Relaxed surfaces of CuC3H6S3I (P-1)

Miller indices refer to the conventional cell with roughly a = 4.2 Å, b = 9.9 Å, c = 10.9 Å, alpha = 79.5°, beta = 79.5°, gamma = 79.9°. A slab's termination, or an adsorbate's site, needn't be the most stable one. Unless it was free, the lattice is the bulk crystal's, which may come from another functional.

A (1-11) slab (18 C, 6 Cu, 36 H, 6 I and 18 S atoms), relaxed in r2SCAN+rVV10 with the first 28 atoms held:
84
Lattice="10.6727 0 0 -0.2996 11.4024 0 0 0 23.4549" pbc="T T F"
H 3.329 10.816 10.504
H 10.47 0.948 10.705
Cu 8.288 8.218 10.872
H 7.917 1.604 10.963
H 2.724 9.252 11.088
H 4.088 3.427 11.188
S 5.057 9.284 11.236
C 3.431 10.06 11.283
C 6.159 10.575 11.521
C 0.341 0.738 11.625
S 7.79 10.239 11.6
H 0.396 11.108 11.611
S 5.803 0.765 11.71
S 1.818 1.751 11.745
I 7.195 5.955 11.654
C 7.28 1.778 11.83
H 6.926 2.811 11.844
I 0.127 7.964 11.801
C 1.163 3.344 11.934
S 10.204 3.679 11.855
C 3.891 3.858 12.172
S 2.265 4.634 12.219
H 3.234 10.492 12.267
H 4.597 4.667 12.367
H 10.377 0.913 12.492
Cu 9.707 5.701 12.583
H 7.824 1.568 12.75
H 3.993 3.103 12.951
H 4.391 1.536 7.153
H 0.532 3.234 7.273
H 8.655 3.73 7.598
H 3.706 0.034 7.823
C 4.432 0.832 7.983
H 4.759 5.67 8.007
S 6.03 0.003 8.057
H 1.378 1.951 8.185
C 1.016 2.981 8.214
I 7.776 8.023 8.228
C 7.155 1.278 8.272
S 6.538 2.89 8.344
I 0.879 10.156 8.273
S 8.789 0.917 8.393
C 8.023 3.888 8.469
S 2.468 4.001 8.475
H 7.676 4.921 8.501
S 0.178 5.941 8.519
Cu 8.999 10.196 8.55
C 1.801 5.592 8.656
H 4.212 1.337 8.926
H 0.319 3.106 9.041
C 4.526 6.076 8.992
S 2.907 6.864 8.998
H 5.228 6.876 9.227
Cu 10.351 8.02 9.191
H 8.568 3.661 9.384
H 4.599 5.303 9.755
H 2.723 8.616 13.699
H 9.427 10.257 14.071
H 2.094 7.043 14.228
Cu 7.643 5.899 14.264
H 7.003 10.813 14.413
H 3.409 1.18 14.529
S 4.415 7.054 14.457
C 2.795 7.843 14.463
C 5.521 8.326 14.799
Cu 8.995 3.722 14.905
S 7.143 7.978 14.936
H 10.319 8.998 14.954
S 4.854 9.917 14.98
C 9.972 10.031 14.986
S 9.505 1.599 15.062
S 0.784 11.029 15.111
C 0.466 1.238 15.183
I 6.443 3.763 15.182
I 10.218 5.895 15.227
C 6.305 10.938 15.241
H 6.243 0.565 15.27
S 1.591 2.513 15.398
H 2.562 8.249 15.448
C 3.189 1.684 15.472
H 3.915 2.482 15.632
H 9.34 10.188 15.857
H 6.79 10.685 16.182
H 3.231 0.981 16.302

A (1-11) slab with H added as an adsorbate (18 C, 6 Cu, 37 H, 6 I and 18 S atoms, net moment 1 μB), relaxed in r2SCAN+rVV10 with the first 48 atoms held:
85
Lattice="10.6727 0 0 -0.2996 11.4024 0 0 0 23.4549" pbc="T T F"
H 4.391 1.536 5.903
H 0.532 3.234 6.023
H 8.655 3.73 6.348
H 3.706 0.034 6.573
C 4.432 0.832 6.733
S 6.03 0.003 6.807
H 4.759 5.67 6.757
H 1.378 1.951 6.935
C 7.155 1.278 7.022
C 1.016 2.981 6.964
I 7.776 8.023 6.978
I 0.879 10.156 7.023
S 8.789 0.917 7.143
S 6.538 2.89 7.094
C 8.023 3.888 7.219
S 2.468 4.001 7.225
H 7.676 4.921 7.251
S 0.178 5.941 7.269
Cu 8.999 10.196 7.3
C 1.801 5.592 7.406
H 4.212 1.337 7.676
C 4.526 6.076 7.742
S 2.907 6.864 7.748
H 0.319 3.106 7.791
Cu 10.351 8.02 7.941
H 5.228 6.876 7.977
H 8.568 3.661 8.134
H 4.599 5.303 8.505
H 3.329 10.816 9.254
H 10.47 0.948 9.455
Cu 8.288 8.218 9.622
H 7.917 1.604 9.713
H 2.724 9.252 9.838
H 4.088 3.427 9.938
S 5.057 9.284 9.986
C 3.431 10.06 10.033
C 6.159 10.575 10.271
C 0.341 0.738 10.375
I 7.195 5.955 10.404
S 7.79 10.239 10.35
H 0.396 11.108 10.361
S 5.803 0.765 10.46
S 1.818 1.751 10.495
C 7.28 1.778 10.58
H 6.926 2.811 10.594
S 10.204 3.679 10.605
I 0.127 7.964 10.551
C 1.163 3.344 10.684
C 3.891 3.83 10.936
S 2.272 4.621 10.985
H 3.238 10.49 11.018
H 10.376 0.909 11.241
H 4.605 4.624 11.16
Cu 9.716 5.705 11.371
H 7.823 1.567 11.5
H 3.97 3.051 11.696
H 2.599 8.418 12.531
Cu 7.576 6.074 12.977
H 2.103 6.798 13.058
H 9.713 9.868 13.063
S 4.427 6.986 13.219
H 6.717 10.889 13.162
C 2.752 7.644 13.283
C 5.425 8.349 13.545
S 7.072 8.124 13.646
S 4.636 9.874 13.747
H 0.256 8.827 13.827
C 10.384 9.765 13.915
S 0.955 11.068 13.904
H 5.891 0.588 14.013
C 0.295 1.081 13.986
S 9.272 1.082 13.97
Cu 9.455 3.361 13.966
I 6.875 3.788 14.007
I 10.099 5.876 13.986
C 6.017 10.988 13.99
S 1.005 2.614 14.063
H 2.524 8.019 14.281
H 9.824 9.786 14.848
H 6.523 10.772 14.93
H 3.979 1.828 15.054
H 3.811 0.374 16.067
C 4.059 1.434 16.066
H 5.074 1.578 16.432
H 3.361 1.968 16.706

A (1-11) slab with H added as an adsorbate (18 C, 6 Cu, 37 H, 6 I and 18 S atoms, net moment 1 μB), relaxed in r2SCAN+rVV10 with the first 48 atoms held:
85
Lattice="10.6727 0 0 -0.2996 11.4024 0 0 0 23.4549" pbc="T T F"
H 4.391 1.536 5.903
H 0.532 3.234 6.023
H 8.655 3.73 6.348
H 3.706 0.034 6.573
C 4.432 0.832 6.733
S 6.03 0.003 6.807
H 4.759 5.67 6.757
H 1.378 1.951 6.935
C 7.155 1.278 7.022
C 1.016 2.981 6.964
I 7.776 8.023 6.978
I 0.879 10.156 7.023
S 8.789 0.917 7.143
S 6.538 2.89 7.094
C 8.023 3.888 7.219
S 2.468 4.001 7.225
H 7.676 4.921 7.251
S 0.178 5.941 7.269
Cu 8.999 10.196 7.3
C 1.801 5.592 7.406
H 4.212 1.337 7.676
C 4.526 6.076 7.742
S 2.907 6.864 7.748
H 0.319 3.106 7.791
Cu 10.351 8.02 7.941
H 5.228 6.876 7.977
H 8.568 3.661 8.134
H 4.599 5.303 8.505
H 3.329 10.816 9.254
H 10.47 0.948 9.455
Cu 8.288 8.218 9.622
H 7.917 1.604 9.713
H 2.724 9.252 9.838
H 4.088 3.427 9.938
S 5.057 9.284 9.986
C 3.431 10.06 10.033
C 6.159 10.575 10.271
C 0.341 0.738 10.375
I 7.195 5.955 10.404
S 7.79 10.239 10.35
H 0.396 11.108 10.361
S 5.803 0.765 10.46
S 1.818 1.751 10.495
C 7.28 1.778 10.58
H 6.926 2.811 10.594
S 10.204 3.679 10.605
I 0.127 7.964 10.551
C 1.163 3.344 10.684
C 3.886 3.823 10.938
S 2.271 4.621 10.988
H 3.235 10.496 11.015
H 4.604 4.609 11.176
H 10.394 0.905 11.254
Cu 9.725 5.705 11.362
H 7.828 1.564 11.497
H 3.951 3.036 11.691
H 2.813 8.594 12.452
H 2.182 7.039 13.033
Cu 7.72 5.878 13.056
H 7.112 10.814 13.129
S 4.505 7.048 13.234
C 2.889 7.843 13.237
C 5.617 8.321 13.549
Cu 9.112 3.63 13.556
S 9.634 1.54 13.748
S 7.246 7.978 13.666
S 4.97 9.911 13.733
S 0.994 11.128 13.699
H 0.191 8.917 13.846
H 9.51 10.05 13.837
I 6.591 3.71 13.909
H 6.374 0.543 14.041
I 10.233 5.851 13.992
C 6.436 10.919 13.977
H 2.672 8.285 14.209
C -0.171 9.864 14.245
S 1.751 2.585 14.27
C 0.595 1.218 14.489
H 6.948 10.646 14.898
H 3.535 1.128 15.03
H -0.21 9.806 15.334
C 3.076 2.053 15.379
H 3.819 2.85 15.372
H 0.476 1.021 15.557
H 2.7 1.926 16.394

A (1-11) slab with H added as an adsorbate (18 C, 6 Cu, 37 H, 6 I and 18 S atoms, net moment 1 μB), relaxed in r2SCAN+rVV10 with the first 48 atoms held:
85
Lattice="10.6727 0 0 -0.2996 11.4024 0 0 0 23.4549" pbc="T T F"
H 4.391 1.536 5.903
H 0.532 3.234 6.023
H 8.655 3.73 6.348
H 3.706 0.034 6.573
C 4.432 0.832 6.733
S 6.03 0.003 6.807
H 4.759 5.67 6.757
H 1.378 1.951 6.935
C 7.155 1.278 7.022
C 1.016 2.981 6.964
I 7.776 8.023 6.978
I 0.879 10.156 7.023
S 8.789 0.917 7.143
S 6.538 2.89 7.094
C 8.023 3.888 7.219
S 2.468 4.001 7.225
H 7.676 4.921 7.251
S 0.178 5.941 7.269
Cu 8.999 10.196 7.3
C 1.801 5.592 7.406
H 4.212 1.337 7.676
C 4.526 6.076 7.742
S 2.907 6.864 7.748
H 0.319 3.106 7.791
Cu 10.351 8.02 7.941
H 5.228 6.876 7.977
H 8.568 3.661 8.134
H 4.599 5.303 8.505
H 3.329 10.816 9.254
H 10.47 0.948 9.455
Cu 8.288 8.218 9.622
H 7.917 1.604 9.713
H 2.724 9.252 9.838
H 4.088 3.427 9.938
S 5.057 9.284 9.986
C 3.431 10.06 10.033
C 6.159 10.575 10.271
C 0.341 0.738 10.375
I 7.195 5.955 10.404
S 7.79 10.239 10.35
H 0.396 11.108 10.361
S 5.803 0.765 10.46
S 1.818 1.751 10.495
C 7.28 1.778 10.58
H 6.926 2.811 10.594
S 10.204 3.679 10.605
I 0.127 7.964 10.551
C 1.163 3.344 10.684
C 3.892 3.847 10.928
S 2.268 4.627 10.982
H 3.242 10.491 11.018
H 4.598 4.651 11.142
H 10.374 0.913 11.238
Cu 9.736 5.682 11.431
H 7.821 1.568 11.501
H 3.992 3.081 11.697
H 2.72 8.605 12.386
H 9.404 10.249 12.829
Cu 7.664 5.816 12.95
H 2.014 7.074 12.941
H 6.938 10.781 13.016
H 3.394 1.154 13.242
C 2.735 7.856 13.176
S 4.325 7.019 13.258
C 5.439 8.319 13.53
Cu 8.997 3.703 13.658
H 10.308 8.981 13.688
C 9.962 10.014 13.734
S 9.498 1.58 13.816
S 4.829 9.926 13.814
S 0.776 11.009 13.848
H 6.27 0.564 13.924
C 0.46 1.218 13.926
S 7.078 7.847 13.875
C 6.318 10.932 13.898
I 6.44 3.745 13.961
I 10.183 5.898 14.048
S 1.588 2.491 14.131
H 2.479 8.307 14.135
C 3.187 1.662 14.185
H 3.914 2.46 14.334
H 9.341 10.166 14.615
H 6.886 10.722 14.801
H 3.24 0.959 15.016
H 6.971 7.428 15.17

A (1-11) slab with CO added as an adsorbate (19 C, 6 Cu, 36 H, 6 I, 1 O and 18 S atoms), relaxed in r2SCAN+rVV10 with the first 48 atoms held:
86
Lattice="10.6727 0 0 -0.2996 11.4024 0 0 0 23.4549" pbc="T T F"
H 4.391 1.536 5.903
H 0.532 3.234 6.023
H 8.655 3.73 6.348
H 3.706 0.034 6.573
C 4.432 0.832 6.733
S 6.03 0.003 6.807
H 4.759 5.67 6.757
H 1.378 1.951 6.935
C 7.155 1.278 7.022
C 1.016 2.981 6.964
I 7.776 8.023 6.978
I 0.879 10.156 7.023
S 8.789 0.917 7.143
S 6.538 2.89 7.094
C 8.023 3.888 7.219
S 2.468 4.001 7.225
H 7.676 4.921 7.251
S 0.178 5.941 7.269
Cu 8.999 10.196 7.3
C 1.801 5.592 7.406
H 4.212 1.337 7.676
C 4.526 6.076 7.742
S 2.907 6.864 7.748
H 0.319 3.106 7.791
Cu 10.351 8.02 7.941
H 5.228 6.876 7.977
H 8.568 3.661 8.134
H 4.599 5.303 8.505
H 3.329 10.816 9.254
H 10.47 0.948 9.455
Cu 8.288 8.218 9.622
H 7.917 1.604 9.713
H 2.724 9.252 9.838
H 4.088 3.427 9.938
S 5.057 9.284 9.986
C 3.431 10.06 10.033
C 6.159 10.575 10.271
C 0.341 0.738 10.375
I 7.195 5.955 10.404
S 7.79 10.239 10.35
H 0.396 11.108 10.361
S 5.803 0.765 10.46
S 1.818 1.751 10.495
C 7.28 1.778 10.58
H 6.926 2.811 10.594
S 10.204 3.679 10.605
I 0.127 7.964 10.551
C 1.163 3.344 10.684
C 3.895 3.846 10.929
S 2.271 4.626 10.984
H 3.238 10.493 11.017
H 4.606 4.648 11.135
H 10.375 0.915 11.239
Cu 9.701 5.696 11.356
H 7.821 1.572 11.502
H 3.997 3.08 11.698
H 2.669 8.581 12.487
H 9.412 10.226 12.787
Cu 7.594 5.969 13.003
H 2.076 7.007 13.05
H 6.951 10.843 13.145
S 4.403 7.061 13.23
H 3.425 1.205 13.329
C 2.769 7.821 13.261
C 5.492 8.353 13.559
H 10.336 8.962 13.63
S 7.119 8.023 13.686
S 4.811 9.939 13.732
C 9.992 9.995 13.68
S 0.809 10.994 13.758
I 10.148 5.76 13.932
H 6.193 0.595 14.004
C 0.491 1.183 14.026
S 9.533 1.555 13.962
I 6.56 3.769 13.993
C 6.259 10.969 13.977
H 2.548 8.237 14.244
C 3.225 1.623 14.317
S 1.617 2.437 14.353
H 3.95 2.409 14.531
H 9.395 10.154 14.575
Cu 9.031 3.539 14.9
H 6.753 10.72 14.915
H 3.287 0.846 15.079
C 9.186 3.732 16.702
O 9.301 3.894 17.82

A (1-11) slab with CO added as an adsorbate (19 C, 6 Cu, 36 H, 6 I, 1 O and 18 S atoms), relaxed in r2SCAN+rVV10 with the first 48 atoms held:
86
Lattice="10.6727 0 0 -0.2996 11.4024 0 0 0 23.4549" pbc="T T F"
H 4.391 1.536 5.903
H 0.532 3.234 6.023
H 8.655 3.73 6.348
H 3.706 0.034 6.573
C 4.432 0.832 6.733
S 6.03 0.003 6.807
H 4.759 5.67 6.757
H 1.378 1.951 6.935
C 7.155 1.278 7.022
C 1.016 2.981 6.964
I 7.776 8.023 6.978
I 0.879 10.156 7.023
S 8.789 0.917 7.143
S 6.538 2.89 7.094
C 8.023 3.888 7.219
S 2.468 4.001 7.225
H 7.676 4.921 7.251
S 0.178 5.941 7.269
Cu 8.999 10.196 7.3
C 1.801 5.592 7.406
H 4.212 1.337 7.676
C 4.526 6.076 7.742
S 2.907 6.864 7.748
H 0.319 3.106 7.791
Cu 10.351 8.02 7.941
H 5.228 6.876 7.977
H 8.568 3.661 8.134
H 4.599 5.303 8.505
H 3.329 10.816 9.254
H 10.47 0.948 9.455
Cu 8.288 8.218 9.622
H 7.917 1.604 9.713
H 2.724 9.252 9.838
H 4.088 3.427 9.938
S 5.057 9.284 9.986
C 3.431 10.06 10.033
C 6.159 10.575 10.271
C 0.341 0.738 10.375
I 7.195 5.955 10.404
S 7.79 10.239 10.35
H 0.396 11.108 10.361
S 5.803 0.765 10.46
S 1.818 1.751 10.495
C 7.28 1.778 10.58
H 6.926 2.811 10.594
S 10.204 3.679 10.605
I 0.127 7.964 10.551
C 1.163 3.344 10.684
C 3.891 3.849 10.927
S 2.268 4.63 10.973
H 3.238 10.494 11.016
H 4.601 4.65 11.136
H 10.374 0.914 11.238
H 7.822 1.567 11.501
Cu 9.698 5.663 11.481
H 3.989 3.086 11.698
H 2.709 8.647 12.459
H 9.44 10.302 12.813
Cu 7.604 5.927 13.019
H 2.081 7.075 12.992
S 4.403 7.086 13.213
C 2.784 7.875 13.224
H 6.997 10.838 13.161
H 3.424 1.213 13.353
Cu 9.02 3.792 13.536
C 5.51 8.357 13.552
S 9.508 1.658 13.744
S 7.133 8.007 13.687
H 10.31 9.048 13.726
S 4.847 9.949 13.733
C 9.964 10.082 13.742
C 0.463 1.29 13.911
I 6.463 3.77 13.933
S 0.775 11.079 13.894
H 6.242 0.594 14.018
C 6.302 10.967 13.99
S 1.583 2.566 14.135
I 10.214 5.953 14.053
H 2.555 8.282 14.209
C 3.177 1.739 14.278
H 3.899 2.538 14.442
H 9.313 10.248 14.598
H 6.787 10.714 14.93
H 3.189 1.053 15.125
C 10.158 2.401 17.024
O 9.62 3.372 17.214

A (1-11) slab (18 C, 6 Cu, 36 H, 6 I and 18 S atoms), relaxed in HSE06+D4 with the first 48 atoms held:
84
Lattice="10.6727 0 0 -0.2996 11.4024 0 0 0 23.4549" pbc="T T F"
H 4.391 1.536 5.903
H 0.532 3.234 6.023
H 8.655 3.73 6.348
H 3.706 0.034 6.573
C 4.432 0.832 6.733
S 6.03 0.003 6.807
H 4.759 5.67 6.757
H 1.378 1.951 6.935
C 7.155 1.278 7.022
C 1.016 2.981 6.964
I 7.776 8.023 6.978
I 0.879 10.156 7.023
S 8.789 0.917 7.143
S 6.538 2.89 7.094
C 8.023 3.888 7.219
S 2.468 4.001 7.225
H 7.676 4.921 7.251
S 0.178 5.941 7.269
Cu 8.999 10.196 7.3
C 1.801 5.592 7.406
H 4.212 1.337 7.676
C 4.526 6.076 7.742
S 2.907 6.864 7.748
H 0.319 3.106 7.791
Cu 10.351 8.02 7.941
H 5.228 6.876 7.977
H 8.568 3.661 8.134
H 4.599 5.303 8.505
H 3.329 10.816 9.254
H 10.47 0.948 9.455
Cu 8.288 8.218 9.622
H 7.917 1.604 9.713
H 2.724 9.252 9.838
H 4.088 3.427 9.938
S 5.057 9.284 9.986
C 3.431 10.06 10.033
C 6.159 10.575 10.271
C 0.341 0.738 10.375
I 7.195 5.955 10.404
S 7.79 10.239 10.35
H 0.396 11.108 10.361
S 5.803 0.765 10.46
S 1.818 1.751 10.495
C 7.28 1.778 10.58
H 6.926 2.811 10.594
S 10.204 3.679 10.605
I 0.127 7.964 10.551
C 1.163 3.344 10.684
C 3.879 3.851 10.922
S 2.262 4.622 10.968
H 3.24 10.487 11.017
H 4.585 4.654 11.13
H 10.376 0.913 11.237
Cu 9.71 5.726 11.393
H 7.819 1.567 11.5
H 3.984 3.093 11.695
H 2.574 8.563 12.53
H 9.406 10.17 12.858
Cu 7.486 5.892 13.034
H 2.002 6.998 13.13
S 4.323 7.06 13.246
H 6.867 10.833 13.171
H 3.299 1.202 13.315
C 2.7 7.815 13.31
C 5.412 8.343 13.563
S 7.031 8.019 13.676
H 10.34 8.932 13.722
S 4.737 9.92 13.744
Cu 8.889 3.628 13.835
C 9.963 9.953 13.766
S 9.409 1.479 13.856
S 0.735 10.994 13.894
H 6.109 0.567 14.049
C 0.371 1.172 13.971
I 6.326 3.737 13.953
I 10.089 5.842 14.021
C 6.175 10.943 14.003
C 3.062 1.711 14.25
S 1.447 2.482 14.168
H 2.505 8.242 14.292
H 3.765 2.53 14.398
H 9.329 10.078 14.64
H 6.671 10.682 14.936
H 3.131 1.019 15.089

A (1-11) slab with CO added as an adsorbate (19 C, 6 Cu, 36 H, 6 I, 1 O and 18 S atoms), relaxed in HSE06+D4 with the first 48 atoms held:
86
Lattice="10.6727 0 0 -0.2996 11.4024 0 0 0 23.4549" pbc="T T F"
H 4.391 1.536 5.903
H 0.532 3.234 6.023
H 8.655 3.73 6.348
H 3.706 0.034 6.573
C 4.432 0.832 6.733
S 6.03 0.003 6.807
H 4.759 5.67 6.757
H 1.378 1.951 6.935
C 7.155 1.278 7.022
C 1.016 2.981 6.964
I 7.776 8.023 6.978
I 0.879 10.156 7.023
S 8.789 0.917 7.143
S 6.538 2.89 7.094
C 8.023 3.888 7.219
S 2.468 4.001 7.225
H 7.676 4.921 7.251
S 0.178 5.941 7.269
Cu 8.999 10.196 7.3
C 1.801 5.592 7.406
H 4.212 1.337 7.676
C 4.526 6.076 7.742
S 2.907 6.864 7.748
H 0.319 3.106 7.791
Cu 10.351 8.02 7.941
H 5.228 6.876 7.977
H 8.568 3.661 8.134
H 4.599 5.303 8.505
H 3.329 10.816 9.254
H 10.47 0.948 9.455
Cu 8.288 8.218 9.622
H 7.917 1.604 9.713
H 2.724 9.252 9.838
H 4.088 3.427 9.938
S 5.057 9.284 9.986
C 3.431 10.06 10.033
C 6.159 10.575 10.271
C 0.341 0.738 10.375
I 7.195 5.955 10.404
S 7.79 10.239 10.35
H 0.396 11.108 10.361
S 5.803 0.765 10.46
S 1.818 1.751 10.495
C 7.28 1.778 10.58
H 6.926 2.811 10.594
S 10.204 3.679 10.605
I 0.127 7.964 10.551
C 1.163 3.344 10.684
C 3.882 3.85 10.923
S 2.264 4.621 10.971
H 3.241 10.488 11.017
H 4.589 4.655 11.127
H 10.375 0.916 11.237
Cu 9.708 5.726 11.345
H 7.819 1.571 11.501
H 3.991 3.092 11.696
H 2.555 8.561 12.551
H 9.347 10.216 12.795
Cu 7.475 5.933 13.033
H 1.993 6.996 13.159
H 6.856 10.84 13.192
S 4.316 7.072 13.275
C 2.687 7.818 13.334
H 3.292 1.233 13.361
C 5.398 8.364 13.58
S 7.018 8.045 13.683
H 10.274 8.968 13.652
C 9.915 9.996 13.695
S 4.717 9.939 13.759
S 0.706 11.013 13.799
H 6.09 0.59 14.038
C 0.366 1.188 14.034
S 9.414 1.537 13.959
I 6.395 3.752 13.999
I 10.052 5.778 13.95
C 6.154 10.965 14.014
C 3.077 1.669 14.337
S 1.468 2.46 14.338
H 2.489 8.25 14.314
H 3.792 2.467 14.537
H 9.299 10.141 14.58
Cu 8.883 3.569 14.86
H 6.64 10.718 14.956
H 3.146 0.911 15.116
C 9.024 3.75 16.708
O 9.109 3.92 17.819
